Relaxed structures: amorphous Si67Y24B9 oxynitride with 20% N

A learned potential made each cell by melting and quenching, and DFT then relaxed it at 0 K.

A cell of the glass, with its volume free (B3N12O50Si25Y9), relaxed in r2SCAN+rVV10:
99
Lattice="10.8974 0 0 0 10.8974 0 0 0 10.8974" pbc="T T T"
Si 8.371 6.805 0.217
O 0.582 0.794 0.368
Y 1.745 2.637 0.426
O 2.388 5.012 0.394
O 3.147 7.583 0.411
Si 5.975 2.391 0.521
O 7.309 5.612 0.502
O 9.792 6.065 0.539
O 1.199 9.383 0.47
B 1.382 10.702 0.79
O 10.672 3.547 0.943
Si 5.792 5.33 0.92
Y 6.829 10.091 0.862
O 8.634 0.793 1.217
N 8.117 8.144 1.203
O 2.567 0.153 1.505
N 5.54 3.746 1.499
O 4.798 9.293 1.547
O 5.917 1.18 1.641
Si 10.216 4.947 1.634
O 5.301 6.676 1.775
Si 3.967 7.634 1.837
Si 2.267 5.109 2.029
O 0.713 5.63 2.29
Si 3.67 10.181 2.406
N 2.596 3.561 2.573
O 3.03 6.393 2.649
Si 8.717 8.496 2.718
Si 8.736 0.542 2.782
O 9.154 4.77 2.832
O 3.071 8.697 2.899
O 7.963 9.989 2.992
N 10.349 8.68 3.069
O 10.239 0.497 3.377
Y 5.258 2.427 3.373
O 4.099 0.229 3.621
O 7.775 1.537 3.672
Y 1.2 7.534 3.677
O 8.119 7.61 4.039
Si 2.224 3.431 4.218
Si 10.605 9.974 4.156
O 0.686 2.843 4.354
O 1.302 9.832 4.508
B 8.008 2.49 4.622
O 7.046 3.424 4.788
Y 8.634 5.238 4.77
O 1.96 4.948 4.906
O 10.635 6.272 4.933
N 3.457 2.527 5.034
O 6.581 6.274 5.308
O 9.172 2.575 5.366
Si 7.291 7.781 5.422
Y 2.748 0.22 5.504
O 9.703 9.958 5.484
O 6.201 8.934 5.649
Si 10.777 2.677 5.758
Si 0.747 5.449 5.897
O 4.508 4.741 6.011
Si 3.938 3.302 6.508
N 0.718 1.497 6.62
Si 5.601 5.772 6.593
N 10.729 4.198 6.658
O 8.218 7.594 6.778
O 1.395 6.593 6.87
O 4.756 7.148 6.898
Si 5.227 8.728 7.015
N 4.097 9.946 7.047
O 2.491 3.454 7.306
Y 10.351 10.591 7.369
N 5.02 2.574 7.614
O 6.627 5.09 7.601
O 1.529 9.983 7.569
Si 1.588 2.196 7.938
Si 2.953 10.307 8.248
Y 7.217 3.063 8.289
Si 7.842 8.146 8.307
O 6.283 8.586 8.273
N 8.771 1.084 8.458
Si 10.594 4.114 8.458
Si 1.489 6.466 8.482
O 8.709 9.527 8.462
N 2.819 1.124 8.575
O 2.941 5.847 8.821
O 0.271 5.545 8.947
B 8.113 10.825 8.922
Si 4.163 2.13 8.98
O 9.095 3.921 8.956
N 0.596 2.827 9.152
O 1.336 7.816 9.328
O 8.257 7.179 9.513
O 3.242 9.588 9.68
O 3.377 3.395 9.788
O 7.115 10.667 9.803
Si 3.473 4.998 10.056
O 4.971 1.653 10.293
O 4.949 5.46 10.401
Si 2.238 8.569 10.425
Y 9.453 2.052 10.453
O 7.27 2.721 10.501

A cell of the glass, with its volume free (B4N13O50Si25Y9), relaxed in r2SCAN+rVV10:
101
Lattice="10.9338 0 0 0 10.9338 0 0 0 10.9338" pbc="T T T"
Si 7.45 2.4 0.023
O 6.572 3.805 0.061
N 2.891 3.825 0.213
O 7.877 7.941 0.239
O 8.888 0.303 0.323
Y 10.562 4.036 0.263
Si 10.374 0.83 0.602
Si 4.09 0.82 0.729
O 9.427 5.836 0.896
O 2.457 6.603 0.963
Si 1.534 8.006 0.956
O 4.987 10.408 1.002
Si 4.216 8.901 1.147
N 2.579 9.335 1.357
N 2.57 1.16 1.456
N 4.725 2.231 1.484
O 0.242 10.707 1.53
Si 3.114 2.817 1.647
N 7.183 1.969 1.705
O 10.214 2.189 1.655
O 0.397 8.015 2.051
Si 1.77 10.724 2.063
B 5.898 2.595 2.153
O 0.355 4.559 2.23
O 4.904 7.985 2.245
O 7.321 10.152 2.425
Si 7.554 0.792 2.887
O 2.653 3.468 3.024
Y 10.414 6.47 3.064
O 5.811 3.443 3.221
Si 9.881 2.312 3.3
O 9.046 0.927 3.546
Si 1.198 4.037 3.512
B 7.156 9.333 3.584
O 1.766 10.843 3.691
O 8.839 3.431 3.849
O 8.228 8.554 3.822
O 6.35 0.906 4.01
O 0.366 2.676 4.013
O 8.607 6 4.032
Y 4.677 7.465 4.271
N 1.395 5.402 4.47
O 3.059 8.795 4.468
N 6.031 9.466 4.5
B 5.511 10.809 4.458
O 4.232 5.017 4.594
Si 5.439 3.888 4.716
Si 8.397 4.664 4.84
Si 2.733 10.32 4.9
N 4.221 0.27 5.03
O 6.78 4.693 5.182
O 10.239 7.76 5.195
Si 2.784 5.328 5.43
Si 8.715 8.224 5.352
N 5.12 2.835 6.024
O 3.189 6.778 5.975
Y 1.316 7.979 6.007
O 7.486 7.484 6.154
O 8.592 9.646 6.229
O 9.042 4.605 6.339
O 1.904 10.154 6.31
Si 4.413 1.307 6.379
O 2.502 4.197 6.563
O 2.843 1.61 6.875
Y 6.308 9.293 7.144
O 0.39 2.305 7.16
Si 1.883 2.902 7.224
O 8.682 0.989 7.43
O 5.299 5.273 7.366
Si 5.538 3.704 7.499
Y 7.33 5.853 7.55
N 5.281 0.452 7.605
Si 8.991 10.378 7.674
Y 9.198 2.9 7.853
O 7.121 3.569 7.874
O 0.893 7.281 7.88
O 10.491 10.062 8.109
Y 1.182 0.383 8.356
O 5.731 7.585 8.475
O 7.802 9.766 8.664
N 4.745 2.995 8.805
O 2.024 2.96 8.851
Si 5.235 1.348 9.032
Si 0.414 6.973 9.353
O 9.688 7.033 9.392
O 3.452 6.149 9.509
Si 4.836 6.997 9.708
Si 3.352 2.841 9.764
O 7.749 5.572 9.849
N 3.785 1.106 10.008
O 6.571 1.266 10.044
N 0.877 5.457 9.996
O 0.257 1.304 10.228
O 8.831 2.873 10.226
O 0.978 8.172 10.359
B 6.621 5.062 10.529
Si 2.434 5.504 10.646
O 4.537 8.354 10.576
O 5.607 5.93 10.693
Si 8.721 6.703 10.669
Y 7.308 9.915 10.905

A cell of the glass, with its volume free (B3N12O50Si25Y9), relaxed in r2SCAN+rVV10:
99
Lattice="10.9742 0 0 0 10.9742 0 0 0 10.9742" pbc="T T T"
Si 4.376 1.905 0.291
O 2.656 5.851 0.342
O 0.66 7.448 0.326
N 6.025 1.715 0.574
Si 6.354 6.241 0.576
O 6.883 10.08 0.615
O 9.568 3.873 0.692
O 3.419 0.701 0.831
N 3.82 3.396 0.963
O 1.427 9.914 1.082
O 5.351 7.159 1.393
O 6.871 5.097 1.577
Y 0.1 5.426 1.559
Y 7.639 3.068 1.665
Si 2.457 10.93 1.846
Y 5.879 9.141 2.267
Si 3.301 3.762 2.519
O 1.643 3.859 2.529
O 9.75 6.852 2.457
Y 0.469 8.59 2.613
O 3.548 9.976 2.682
O 1.573 0.818 2.849
O 1.681 6.757 2.785
B 8.822 7.778 2.995
N 3.964 5.205 3.072
O 9.306 3.272 3.33
Si 3.184 6.607 3.297
N 7.442 7.691 3.315
O 9.47 9.008 3.349
O 4.025 2.542 3.365
O 6.519 3.607 3.628
Y 6.116 5.867 3.585
Y 0.696 2.372 3.896
N 4.102 7.793 4.004
Si 3.322 9.299 4.192
O 6.075 10.202 4.19
Si 5.274 2.881 4.366
N 1.666 9.309 4.528
Si 9.255 3.938 4.795
O 10.872 4.447 4.823
O 5.796 1.545 5.046
Y 7.971 9.37 5.005
O 8.478 5.356 5.202
O 0.545 7.015 5.245
O 3.847 10.397 5.317
O 8.625 0.329 5.375
O 2.365 2.592 5.438
O 4.672 3.99 5.437
Si 5.385 0.051 5.538
O 0.048 1.242 5.729
O 2.204 5.161 5.828
Si 0.638 5.505 5.845
Si 1.157 8.416 5.828
O 8.994 2.897 5.981
Si 3.157 3.842 6.091
Si 9.475 1.329 6.26
O 9.081 7.751 6.415
Y 2.045 0.612 6.532
Si 8.977 6.096 6.602
O 10.887 9.215 6.581
O 6.333 10.132 6.595
O 2.313 8.036 6.95
O 4.536 0.903 7.068
N 10.513 5.53 7.163
B 10.089 8.326 7.312
N 3.471 3.806 7.734
O 5.549 5.795 7.821
O 7.99 5.894 7.801
O 9.261 1.048 7.854
O 1.53 1.92 8.083
O 4.463 9.102 8.119
Si 5.977 9.678 8.136
O 6.827 8.287 8.249
Si 2.91 8.847 8.239
O 5.961 3 8.254
Si 4.984 4.346 8.346
O 2.006 10.173 8.349
Si 5.205 1.495 8.445
Si 6.774 6.663 8.573
N 10.363 7.913 8.621
Si 10.746 6.25 8.734
Si 2.634 2.74 8.836
O 1.375 6.139 9.043
N 6.149 0.141 9.099
Si 9.534 1.452 9.409
O 9.769 3.078 9.394
N 3.962 1.898 9.572
O 2.683 8.178 9.744
O 4.586 4.794 9.884
O 10.691 0.536 10.009
O 2.034 3.713 10.013
O 10.144 5.371 10.005
Y 0.568 9.651 9.979
N 7.032 6.406 10.15
B 9.786 4.058 10.321
O 8.278 1.205 10.443
Si 1.875 6.916 10.37
Si 6.82 0.453 10.706
Si 3.283 4.441 10.766

A cell of the glass, with its volume free (B4N13O50Si25Y9), relaxed in r2SCAN+rVV10:
101
Lattice="10.9073 0 0 0 10.9073 0 0 0 10.9073" pbc="T T T"
Si 5.918 10.343 0.029
O 6.074 5.152 0.07
O 10.79 9.41 0.582
Y 8.676 9.129 0.653
N 2.317 10.207 0.745
Si 6.09 3.596 0.817
O 4.924 0.331 0.957
Y 5.682 7.313 1.171
O 0.31 0.936 1.313
O 4.585 3.354 1.427
O 6.567 9.545 1.433
Si 3.096 2.661 1.528
Si 0.843 10.301 1.541
O 7.87 7.141 1.624
Si 3.574 10.756 1.724
O 9.935 3.023 2.07
N 1.638 3.378 2.06
O 7.212 3.569 2.062
O 4.252 6.166 2.132
Si 0.425 2.186 2.317
O 3.162 1.289 2.427
O 9.178 5.154 2.814
O 3.779 9.62 2.84
Si 8.624 3.575 2.876
Y 0.576 5.131 2.914
N 8.609 9.734 2.97
Si 6.945 9.768 3.02
Si 8.504 6.641 3.062
O 10.015 7.449 3.138
N 0.583 9.907 3.243
O 6.06 8.42 3.364
Si 3.781 5.878 3.632
Si 9.985 9.069 3.64
O 6.233 0.111 3.796
O 2.172 6.286 3.813
N 0.352 1.522 3.936
O 3.803 4.263 4.021
B 0.846 0.179 4.207
N 7.546 6.522 4.418
N 8.874 2.961 4.485
Y 2.869 8.802 4.537
Si 6.087 7.349 4.587
N 4.494 6.858 4.815
O 0.477 4.085 4.853
Si 10.557 2.662 5.042
Si 5.37 0.397 5.131
O 4.539 1.83 5.101
Si 4.766 3.512 5.112
N 6.31 3.918 5.101
O 9.927 8.945 5.26
O 1.607 10.763 5.282
O 4.172 10.314 5.58
Si 7.763 3.553 5.682
O 6.56 8.3 5.857
O 1.359 7.778 5.961
Y 2.015 5.54 6.216
O 6.435 0.08 6.399
O 3.876 3.992 6.48
Si 0.007 8.486 6.461
O 10.729 1.981 6.558
N 8.629 4.648 6.715
Y 2.896 0.901 6.783
Y 7.809 6.587 6.945
Si 6.47 9.454 6.964
O 7.861 2.514 7.076
O 10.024 7.237 7.266
B 8.708 3.563 7.597
O 0.604 4.921 7.633
O 7.93 9.225 7.661
N 0.017 9.638 7.66
O 5.013 2.034 7.756
O 5.248 8.9 7.832
Si 4.276 3.415 7.995
O 2.895 6.378 8.003
Si 10.272 1.701 8.163
Si 9.353 9.843 8.27
O 2.73 2.954 8.368
O 3.099 10.477 8.4
N 9.172 0.537 8.603
N 9.611 3.231 8.665
O 6.725 6.057 8.805
B 2.441 7.294 8.801
Y 6.94 1.388 8.883
Si 10.722 4.5 8.937
Si 10.388 7.238 8.887
O 0.841 1.444 8.999
O 4.948 4.452 8.996
Si 4.359 9.498 9.057
O 1.05 7.481 9.233
O 3.133 8.333 9.38
O 5.278 10.881 9.432
B 5.972 5.235 9.531
O 9.935 5.832 9.541
O 9.445 8.484 9.456
Y 1.359 9.833 9.634
Si 1.807 2.643 9.678
O 0.869 3.906 10.052
O 5.186 8.852 10.496
O 7.47 10.625 10.452
O 6.565 2.629 10.561
O 2.777 2.213 10.856

A cell of the glass, with its volume free (B3N12O50Si25Y9), relaxed in r2SCAN+rVV10:
99
Lattice="10.8111 0 0 0 10.8111 0 0 0 10.8111" pbc="T T T"
N 9.089 7.193 0.117
O 0.882 7.874 0.118
Y 5.124 6.234 0.159
Si 10.634 6.603 0.229
O 6.965 4.17 0.28
Y 6.459 9.485 0.324
O 4.926 10.758 0.574
Y 0.849 10.239 0.712
N 3.404 2.102 0.963
O 3.484 7.814 1.11
O 4.051 4.793 1.217
O 8.798 2.371 1.279
Si 2.964 3.67 1.418
Si 3.944 0.655 1.622
Si 7.764 3.621 1.572
O 0.39 5.973 1.598
O 6.278 7.687 1.585
O 2.722 10.451 2.05
O 8.672 4.807 2.181
O 10.212 0.193 2.268
Si 9.063 1.281 2.472
O 7.588 0.514 2.635
O 6.698 2.958 2.661
O 2.063 3.785 2.726
O 0.645 8.447 2.771
Si 0.768 6.834 2.929
O 4.917 0.863 2.95
O 5.985 5.473 3.076
Si 6.412 7.033 3.089
Y 3.372 8.529 3.24
Si 6.374 1.442 3.273
O 2.299 6.575 3.396
O 8.042 6.964 3.52
Si 8.97 5.636 3.556
O 9.422 2.075 3.871
O 10.488 6.068 3.905
N 5.456 7.886 4.221
Y 0.038 10.028 4.27
Y 2.583 4.682 4.558
O 4.334 3.164 4.665
O 8.664 4.416 4.67
O 6.575 1.654 4.85
Y 6.237 4.228 4.786
O 2.234 9.463 4.925
N 1.148 1.061 5.145
Si 9.522 3.086 5.122
O 9.023 10.56 5.566
B 1.266 2.341 5.651
N 0.306 3.5 5.669
Si 6.258 7.57 5.707
N 10.212 8.202 5.714
Si 2.318 0.011 5.812
O 3.831 0.64 5.757
O 1.625 6.355 5.885
O 7.33 8.82 5.87
Si 3.998 2.249 5.967
N 6.902 5.994 6.021
O 2.473 2.866 6.2
Si 8.914 9.064 6.232
O 8.71 2.495 6.466
O 4.454 5.155 6.523
Y 7.062 0.459 6.578
Si 0.315 7.106 6.556
O 5.165 2.359 7.132
O 10.34 5.749 7.133
Si 0.366 4.354 7.24
N 5.341 7.549 7.201
Si 5.812 5.832 7.321
O 1.739 10.59 7.312
Y 3.12 6.695 7.425
O 1.117 7.906 7.827
O 3.399 8.894 7.871
O 8.77 9.315 7.85
O 1.779 4.7 8.046
O 5.836 10.223 7.996
Si 9.133 2.522 8.086
O 10.572 3.198 8.227
Si 5.02 8.867 8.247
Si 1.752 9.393 8.395
O 8.998 0.957 8.525
B 4.694 2.276 8.539
N 3.385 2.019 8.814
O 8.094 3.444 8.843
N 5.972 5.269 8.901
Si 9.469 10.235 8.981
O 0.23 9.934 9.135
O 5.767 2.512 9.408
Si 6.66 3.863 9.483
Si 1.786 5.093 9.659
O 5.336 8.276 9.747
N 2.888 6.382 9.76
O 0.239 5.511 9.924
O 2.446 9.308 9.952
Si 2.575 2.056 10.231
O 1.25 1.198 10.482
N 8.778 9.793 10.489
O 2.092 3.774 10.62
Si 2.521 7.795 10.646
B 9.009 8.469 10.69

A cell of the glass, with its volume free (B4N13O50Si25Y9), relaxed in r2SCAN+rVV10:
101
Lattice="10.7571 0 0 0 10.7571 0 0 0 10.7571" pbc="T T T"
Si 10.515 1.754 0.045
O 9.552 3.07 0.374
O 10.109 8.805 0.421
Si 7.963 3.516 0.518
O 7.628 5.077 0.628
O 9.884 0.4 0.682
O 6.753 0.683 0.847
O 3.971 2.07 0.813
O 1.137 2.248 0.766
Y 8.507 7.032 0.899
O 6.613 8.243 0.875
B 10.472 9.99 1.04
O 2.761 4.097 1.135
N 4.154 7.021 1.204
Y 4.835 4.725 1.268
Si 2.544 2.504 1.741
O 7.27 2.983 1.894
Si 5.405 7.953 1.942
O 0.707 9.886 1.956
Si 6.953 1.431 2.294
O 4.528 9.383 2.357
N 2.734 0.755 2.506
Y 2.298 8.121 2.477
Si 4.243 0.114 2.986
O 0.6 7.076 2.977
O 8.264 0.952 3.143
N 5.481 1.259 3.058
N 8.683 6.797 3.139
Si 1.297 0.183 3.156
O 0.11 1.275 3.231
O 2.122 3.086 3.221
O 4.649 4.773 3.298
N 5.822 7.02 3.287
Si 10.144 6.727 3.925
Si 9.509 1.324 4.136
Si 7.277 6.744 4.063
Si 4.285 6.072 4.232
O 3.421 7.512 4.207
N 1.488 9.822 4.423
O 9.451 2.96 4.562
Si 2.698 3.54 4.645
O 4.315 0.029 4.688
B 9.957 4.135 4.715
Si 5.175 1.579 4.762
O 2.836 5.173 4.797
O 6.654 2.399 4.91
N 10.425 5.352 4.889
O 4.012 2.673 5.035
O 7.265 5.363 5.025
O 7.457 7.893 5.238
O 10.043 8.225 5.202
N 9.738 0.289 5.429
Si 0.104 9.792 5.389
O 4.965 6.147 5.739
O 1.566 3.242 5.78
Y 3.348 8.994 5.92
Si 8.683 8.041 6.247
Si 6.263 5.399 6.307
Si 6.83 2.432 6.507
O 5.562 1.273 6.6
Y 1.497 5.53 6.651
O 0.443 9.777 7.017
O 9.215 6.713 7.098
N 1.893 7.761 7.074
O 8.143 1.958 7.218
N 6.299 3.898 7.177
O 3.08 0.568 7.323
O 8.248 9.122 7.324
O 3.479 4.961 7.532
O 6.709 6.461 7.515
O 5.035 9.604 7.453
B 0.927 8.555 7.636
Si 4.631 0.404 7.697
Y 1.512 2.225 7.672
Y 9.2 0.233 7.823
O 0.789 4.255 8.277
Si 8.17 6.328 8.284
Si 6.713 4.015 8.847
O 8.173 4.807 8.812
Si 4.097 5.578 8.81
O 0.147 8.4 8.788
O 4.625 7.146 9.057
Y 6.352 8.758 9.074
O 10.647 1.485 9.206
O 7.437 10.752 9.243
N 5.009 1.012 9.284
O 2.76 2.678 9.348
O 5.357 4.739 9.529
O 8.081 7.376 9.482
Si 6.579 1.119 10.037
N 7.076 2.769 9.963
O 2.921 5.899 9.955
Si 3.577 1.515 10.092
O 2.566 0.173 10.242
Y 1.222 4.475 10.34
Si 0.47 7.918 10.28
O 4.205 9.153 10.258
Si 3.604 7.47 10.417
B 2.916 9.631 10.357
O 0.059 6.414 10.678
N 2.086 8.417 10.65
